Relaxed structures from a DFT study of the reaction SiH4(g) + H* → SiH3* + H2(g) (exchange with a surface group; the molecule's H atom bonds to the surface group's H atom, and the rest of the molecule stays on the surface) at a surface N atom on H-covered GaN(000-1)

They can include metastable forms and reference structures, such as a clean host or a free molecule. Learned potentials proposed many of the starting structures, and made any amorphous part.

A slab (Ga48H31N51Si), relaxed in r2SCAN+rVV10 with the first 45 atoms held:
131
Lattice="11.0051 0 0 -5.5026 9.5307 0 0 0 27.5" pbc="T T F"
H 0.884 0.057 6
H 2.359 0.795 6
H 7.762 2.325 6
H 6.386 3.234 6
H 7.861 3.972 6
H 2.26 5.502 6
H 0.884 6.411 6
H 2.359 7.149 6
H -3.243 8.679 6
N 1.834 0 6.337
N 7.337 3.177 6.337
N 1.834 6.354 6.337
H 7.337 0 6.707
H -0.917 1.588 6.707
H 4.586 1.588 6.707
H 1.834 3.177 6.707
H -0.917 4.765 6.707
H 4.585 4.765 6.707
H -3.668 6.354 6.707
H -0.917 7.942 6.707
H 4.585 7.942 6.707
Ga 1.834 0 8.277
Ga 7.337 0 8.277
Ga -0.917 1.588 8.277
Ga 4.586 1.588 8.277
Ga 1.834 3.177 8.277
Ga 7.337 3.177 8.277
Ga -0.917 4.765 8.277
Ga 4.585 4.765 8.277
Ga -3.668 6.354 8.277
Ga 1.834 6.354 8.277
Ga -0.917 7.942 8.277
Ga 4.585 7.942 8.277
N 3.668 0 8.915
N 9.171 0 8.915
N 0.917 1.588 8.915
N 6.42 1.588 8.915
N -1.834 3.177 8.915
N 3.668 3.177 8.915
N 0.917 4.765 8.915
N 6.42 4.765 8.915
N -1.834 6.354 8.915
N 3.668 6.354 8.915
N -4.585 7.942 8.915
N 0.917 7.942 8.915
Ga 9.171 0 10.849
Ga 3.668 3.177 10.849
Ga -1.834 6.354 10.849
Ga 3.665 0 10.861
Ga 0.919 1.586 10.861
Ga 6.422 1.593 10.864
Ga 9.166 3.177 10.864
Ga 0.919 4.77 10.864
Ga 6.422 4.761 10.864
Ga 3.663 6.354 10.864
Ga -4.584 7.945 10.862
Ga 0.92 7.938 10.864
N 1.834 0 11.512
N 7.337 0 11.502
N -0.916 1.588 11.504
N 4.585 1.587 11.504
N 1.833 3.176 11.504
N 7.337 3.177 11.517
N -0.917 4.766 11.502
N 4.585 4.765 11.502
N -3.669 6.355 11.504
N 1.834 6.354 11.517
N -0.918 7.943 11.504
N 4.587 7.942 11.504
Ga 7.326 0 13.444
Ga -0.915 1.596 13.444
Ga 4.591 1.583 13.444
Ga 1.826 3.179 13.444
Ga -0.912 4.756 13.443
Ga 4.591 4.775 13.443
Ga 7.329 6.352 13.444
Ga -0.912 7.948 13.444
Ga 4.588 7.935 13.444
Ga 1.834 0 13.453
Ga 7.337 3.177 13.469
Ga 1.834 6.354 13.469
N 3.669 0 14.102
N 9.17 0 14.096
N 0.917 1.589 14.102
N 6.414 1.58 14.1
N -1.825 3.176 14.099
N 3.669 3.178 14.096
N 0.913 4.757 14.099
N 6.415 4.774 14.1
N -1.834 6.353 14.096
N 3.678 6.354 14.099
N -4.586 7.942 14.102
N 0.912 7.95 14.099
Ga 3.618 0 16.045
Ga 9.166 0 16.014
Ga 0.942 1.545 16.046
Ga 3.671 3.181 16.015
Ga -1.832 6.35 16.015
Ga -4.56 7.986 16.046
Ga 6.458 1.653 16.059
Ga 9.096 3.178 16.058
Ga 6.456 4.7 16.058
Ga 0.954 4.831 16.058
Ga 3.593 6.353 16.058
Ga 0.956 7.878 16.058
N 7.333 0 16.64
N -0.917 1.589 16.633
N 4.586 1.587 16.633
N 1.833 3.177 16.633
N -0.915 4.762 16.64
N 4.587 4.769 16.64
N -3.669 6.354 16.633
N -0.917 7.943 16.633
N 4.586 7.942 16.633
N 1.834 0 16.717
N 7.337 3.177 16.685
N 1.834 6.354 16.684
H 7.351 0 17.66
H -0.908 1.577 17.653
H 4.571 1.585 17.653
H 1.839 3.163 17.653
H -0.924 4.778 17.66
H 4.578 4.753 17.66
H -3.664 6.368 17.653
H -0.931 7.945 17.653
H 4.595 7.954 17.653
H 1.087 1.298 18.766
H -4.419 8.234 18.767
H -2.17 9.528 18.767
Si 1.834 -0.001 18.893
H 1.834 0 20.421

A slab (Ga48H31N51Si), relaxed in r2SCAN+rVV10 with the first 45 atoms held:
131
Lattice="11.0051 0 0 -5.5026 9.5307 0 0 0 27.5" pbc="T T F"
H 0.884 0.057 6
H 2.359 0.795 6
H 7.762 2.325 6
H 6.386 3.234 6
H 7.861 3.972 6
H 2.26 5.502 6
H 0.884 6.411 6
H 2.359 7.149 6
H -3.243 8.679 6
N 1.834 0 6.337
N 7.337 3.177 6.337
N 1.834 6.354 6.337
H 7.337 0 6.707
H -0.917 1.588 6.707
H 4.586 1.588 6.707
H 1.834 3.177 6.707
H -0.917 4.765 6.707
H 4.585 4.765 6.707
H -3.668 6.354 6.707
H -0.917 7.942 6.707
H 4.585 7.942 6.707
Ga 1.834 0 8.277
Ga 7.337 0 8.277
Ga -0.917 1.588 8.277
Ga 4.586 1.588 8.277
Ga 1.834 3.177 8.277
Ga 7.337 3.177 8.277
Ga -0.917 4.765 8.277
Ga 4.585 4.765 8.277
Ga -3.668 6.354 8.277
Ga 1.834 6.354 8.277
Ga -0.917 7.942 8.277
Ga 4.585 7.942 8.277
N 3.668 0 8.915
N 9.171 0 8.915
N 0.917 1.588 8.915
N 6.42 1.588 8.915
N -1.834 3.177 8.915
N 3.668 3.177 8.915
N 0.917 4.765 8.915
N 6.42 4.765 8.915
N -1.834 6.354 8.915
N 3.668 6.354 8.915
N -4.585 7.942 8.915
N 0.917 7.942 8.915
Ga 9.171 -0.001 10.85
Ga 3.669 3.177 10.849
Ga -1.835 6.354 10.85
Ga 3.665 0 10.86
Ga 0.918 1.586 10.86
Ga 6.423 1.593 10.864
Ga 9.166 3.178 10.863
Ga 0.919 4.771 10.864
Ga 6.423 4.761 10.865
Ga 3.663 6.354 10.865
Ga -4.585 7.943 10.861
Ga 0.92 7.938 10.863
N 7.337 0 11.502
N -0.915 1.589 11.503
N 4.585 1.587 11.502
N 1.833 3.176 11.502
N 7.337 3.177 11.518
N -0.918 4.765 11.502
N 4.586 4.766 11.5
N -3.669 6.356 11.507
N 1.834 6.354 11.518
N -0.918 7.944 11.503
N 4.588 7.942 11.507
N -3.669 9.53 11.51
Ga 7.325 0.001 13.444
Ga -0.918 1.595 13.442
Ga 4.593 1.587 13.441
Ga 1.829 3.182 13.441
Ga -0.911 4.756 13.444
Ga 4.592 4.776 13.442
Ga -0.91 7.945 13.442
Ga -3.673 9.524 13.448
Ga 7.338 3.176 13.472
Ga 1.833 6.355 13.472
Ga 7.329 6.353 13.45
Ga 4.589 7.935 13.45
N 3.664 0 14.098
N 9.169 0.002 14.095
N 0.919 1.585 14.097
N 6.414 1.58 14.1
N -1.822 3.175 14.102
N 3.669 3.179 14.088
N 0.913 4.756 14.1
N 6.415 4.773 14.098
N -1.831 6.353 14.095
N 3.677 6.354 14.099
N -4.584 7.944 14.117
N 0.909 7.952 14.102
Ga 3.65 0.016 16.025
Ga 9.165 0.001 16.015
Ga 0.94 1.581 16.024
Ga 3.672 3.183 16.009
Ga -1.83 6.349 16.015
Ga 6.463 1.654 16.064
Ga 9.1 3.179 16.064
Ga 6.457 4.693 16.06
Ga 0.953 4.836 16.063
Ga 3.587 6.351 16.06
Ga 0.954 7.882 16.064
Ga -4.581 7.95 16.071
N 7.333 0.002 16.642
N -0.904 1.586 16.638
N 4.594 1.593 16.622
N 1.834 3.187 16.621
N -0.913 4.764 16.642
N 4.587 4.768 16.637
N 7.345 6.338 16.622
N 4.568 7.941 16.622
N -0.926 7.952 16.638
N 1.837 0.006 16.704
N 7.343 3.174 16.684
N 1.829 6.358 16.684
H 4.513 1.599 17.64
H 1.88 3.119 17.64
H -3.676 6.389 17.642
H 4.619 7.953 17.642
H 7.355 0.002 17.662
H -0.894 1.565 17.659
H 4.576 4.749 17.657
H -0.924 4.782 17.662
H -0.949 7.95 17.659
H -4.474 8.128 18.478
H 2.609 1.354 18.552
Si -3.679 9.513 18.556
H 0.674 0.601 19.326
H -2.566 8.835 19.328

A slab (Ga48H31N51Si), relaxed in r2SCAN+rVV10 with the first 45 atoms held:
131
Lattice="11.0051 0 0 -5.5026 9.5307 0 0 0 27.5" pbc="T T F"
H 0.884 0.057 6
H 2.359 0.795 6
H 7.762 2.325 6
H 6.386 3.234 6
H 7.861 3.972 6
H 2.26 5.502 6
H 0.884 6.411 6
H 2.359 7.149 6
H -3.243 8.679 6
N 1.834 0 6.337
N 7.337 3.177 6.337
N 1.834 6.354 6.337
H 7.337 0 6.707
H -0.917 1.588 6.707
H 4.586 1.588 6.707
H 1.834 3.177 6.707
H -0.917 4.765 6.707
H 4.585 4.765 6.707
H -3.668 6.354 6.707
H -0.917 7.942 6.707
H 4.585 7.942 6.707
Ga 1.834 0 8.277
Ga 7.337 0 8.277
Ga -0.917 1.588 8.277
Ga 4.586 1.588 8.277
Ga 1.834 3.177 8.277
Ga 7.337 3.177 8.277
Ga -0.917 4.765 8.277
Ga 4.585 4.765 8.277
Ga -3.668 6.354 8.277
Ga 1.834 6.354 8.277
Ga -0.917 7.942 8.277
Ga 4.585 7.942 8.277
N 3.668 0 8.915
N 9.171 0 8.915
N 0.917 1.588 8.915
N 6.42 1.588 8.915
N -1.834 3.177 8.915
N 3.668 3.177 8.915
N 0.917 4.765 8.915
N 6.42 4.765 8.915
N -1.834 6.354 8.915
N 3.668 6.354 8.915
N -4.585 7.942 8.915
N 0.917 7.942 8.915
Ga 9.171 0 10.849
Ga 3.668 3.177 10.849
Ga -1.834 6.354 10.849
Ga 3.663 0 10.863
Ga 0.92 1.584 10.863
Ga 6.422 1.593 10.863
Ga 9.166 3.177 10.863
Ga 0.92 4.769 10.863
Ga 6.422 4.761 10.863
Ga 3.664 6.354 10.863
Ga -4.583 7.947 10.863
Ga 0.92 7.938 10.863
N 1.834 0 11.516
N 7.336 0 11.502
N -0.917 1.589 11.503
N 4.586 1.588 11.502
N 1.834 3.177 11.503
N 7.337 3.177 11.516
N -0.917 4.765 11.503
N 4.586 4.766 11.502
N -3.669 6.354 11.502
N 1.834 6.354 11.516
N -0.917 7.943 11.502
N 4.586 7.942 11.502
Ga 7.326 0 13.442
Ga -0.912 1.597 13.443
Ga 4.591 1.579 13.443
Ga 1.824 3.177 13.443
Ga -0.912 4.756 13.444
Ga 4.591 4.774 13.442
Ga 7.326 6.354 13.443
Ga 4.591 7.933 13.442
Ga -0.912 7.951 13.443
Ga 1.834 0 13.466
Ga 7.337 3.177 13.466
Ga 1.834 6.353 13.466
N 3.676 0 14.1
N 9.171 -0.001 14.091
N 0.913 1.595 14.101
N 6.416 1.582 14.1
N -1.826 3.177 14.1
N 3.669 3.177 14.091
N 0.913 4.758 14.101
N 6.416 4.772 14.1
N -1.834 6.354 14.092
N 3.676 6.354 14.1
N 0.913 7.949 14.1
N 6.416 7.936 14.1
Ga 3.67 3.177 16.006
Ga -1.835 6.354 16.007
Ga 3.668 9.529 16.006
Ga 3.593 0 16.055
Ga 0.955 1.523 16.057
Ga 6.458 1.654 16.055
Ga 9.095 3.177 16.056
Ga 6.458 4.7 16.055
Ga 0.955 4.831 16.057
Ga 3.593 6.353 16.055
Ga 0.955 7.877 16.055
Ga -4.548 8.008 16.055
N 7.335 0 16.636
N -0.918 1.588 16.633
N 4.587 1.587 16.636
N 1.835 3.177 16.634
N -0.917 4.765 16.635
N 4.586 4.767 16.637
N 7.335 6.354 16.637
N -0.916 7.944 16.637
N 4.586 7.941 16.636
N 1.835 -0.001 16.695
N 7.336 3.177 16.695
N 1.835 6.354 16.695
H 7.358 0 17.656
H 4.575 1.606 17.656
H 10.073 1.565 17.652
H 1.864 3.177 17.653
H 4.575 4.747 17.656
H -0.932 4.788 17.654
H -3.648 6.353 17.656
H -0.927 7.924 17.656
H 4.575 7.96 17.656
H 0.629 1.886 19.535
H -1.347 3.281 19.584
H 0.849 4.292 19.664
Si 0.038 3.127 20.097
H 0.018 3.048 21.576

A slab (Ga48H29N51Si), relaxed in r2SCAN+rVV10 with the first 45 atoms held:
129
Lattice="11.0051 0 0 -5.5026 9.5307 0 0 0 27.5" pbc="T T F"
H 0.884 0.057 6
H 2.359 0.795 6
H 7.762 2.325 6
H 6.386 3.234 6
H 7.861 3.972 6
H 2.26 5.502 6
H 0.884 6.411 6
H 2.359 7.149 6
H -3.243 8.679 6
N 1.834 0 6.337
N 7.337 3.177 6.337
N 1.834 6.354 6.337
H 7.337 0 6.707
H -0.917 1.588 6.707
H 4.586 1.588 6.707
H 1.834 3.177 6.707
H -0.917 4.765 6.707
H 4.585 4.765 6.707
H -3.668 6.354 6.707
H -0.917 7.942 6.707
H 4.585 7.942 6.707
Ga 1.834 0 8.277
Ga 7.337 0 8.277
Ga -0.917 1.588 8.277
Ga 4.586 1.588 8.277
Ga 1.834 3.177 8.277
Ga 7.337 3.177 8.277
Ga -0.917 4.765 8.277
Ga 4.585 4.765 8.277
Ga -3.668 6.354 8.277
Ga 1.834 6.354 8.277
Ga -0.917 7.942 8.277
Ga 4.585 7.942 8.277
N 3.668 0 8.915
N 9.171 0 8.915
N 0.917 1.588 8.915
N 6.42 1.588 8.915
N -1.834 3.177 8.915
N 3.668 3.177 8.915
N 0.917 4.765 8.915
N 6.42 4.765 8.915
N -1.834 6.354 8.915
N 3.668 6.354 8.915
N -4.585 7.942 8.915
N 0.917 7.942 8.915
Ga 9.171 0.001 10.847
Ga -1.833 6.351 10.848
Ga 3.667 0.001 10.858
Ga 0.92 1.591 10.863
Ga 6.422 1.593 10.863
Ga 3.665 3.178 10.853
Ga 9.166 3.179 10.864
Ga 0.921 4.768 10.869
Ga 6.42 4.76 10.863
Ga 3.662 6.352 10.865
Ga -4.584 7.944 10.858
Ga 0.922 7.936 10.864
N 7.337 0 11.501
N -0.917 1.588 11.501
N 4.585 1.585 11.503
N 1.833 3.176 11.513
N 7.336 3.177 11.516
N -0.918 4.766 11.504
N 4.586 4.766 11.502
N -3.669 6.356 11.504
N 1.835 6.355 11.52
N -0.919 7.944 11.502
N 4.588 7.943 11.503
N -3.667 9.529 11.506
Ga 1.829 0.007 13.438
Ga 7.323 0 13.44
Ga -0.917 1.594 13.44
Ga 4.591 1.6 13.443
Ga 4.588 4.768 13.448
Ga 7.335 6.344 13.44
Ga -0.911 7.942 13.438
Ga 4.578 7.933 13.438
Ga 1.832 3.188 13.47
Ga 7.339 3.178 13.466
Ga -0.896 4.755 13.45
Ga 1.828 6.343 13.478
N 3.662 0 14.101
N 0.911 1.573 14.093
N 6.416 1.58 14.097
N -1.824 3.176 14.098
N 3.681 3.178 14.096
N 0.91 4.764 14.114
N 6.418 4.776 14.099
N -1.834 6.355 14.097
N 3.68 6.356 14.101
N -4.583 7.945 14.1
N 0.907 7.954 14.095
N 3.665 9.528 14.094
Ga 3.679 0.013 16.011
Ga 9.163 0.006 16.009
Ga 0.944 1.684 16.035
Ga -1.816 6.333 16.013
Ga 0.963 7.866 16.047
Ga 6.418 7.939 16.009
Ga 6.458 1.661 16.053
Ga 3.589 3.188 16.055
Ga 9.099 3.185 16.055
Ga 6.443 4.687 16.055
Ga 1.003 4.76 16.136
Ga 3.584 6.339 16.059
N 7.33 -0.001 16.632
N 4.59 1.59 16.633
N 10.089 1.584 16.627
N -0.913 4.76 16.649
N 4.59 4.77 16.638
N -3.665 6.355 16.631
N -0.923 7.946 16.639
N 4.591 7.947 16.641
N 1.833 0 16.718
N 1.84 3.163 16.694
N 7.34 3.178 16.691
N 1.833 6.36 16.691
H -0.914 1.604 17.646
H 4.579 1.604 17.652
H 4.559 4.75 17.657
H -0.931 4.758 17.669
H -3.663 6.347 17.65
H -0.902 7.932 17.659
H 4.571 7.939 17.661
H 1.844 9.527 17.652
Si 1.824 0.027 18.457
H 3.153 0.388 19.023
H 0.816 0.961 19.019
H -4.006 8.203 19.001
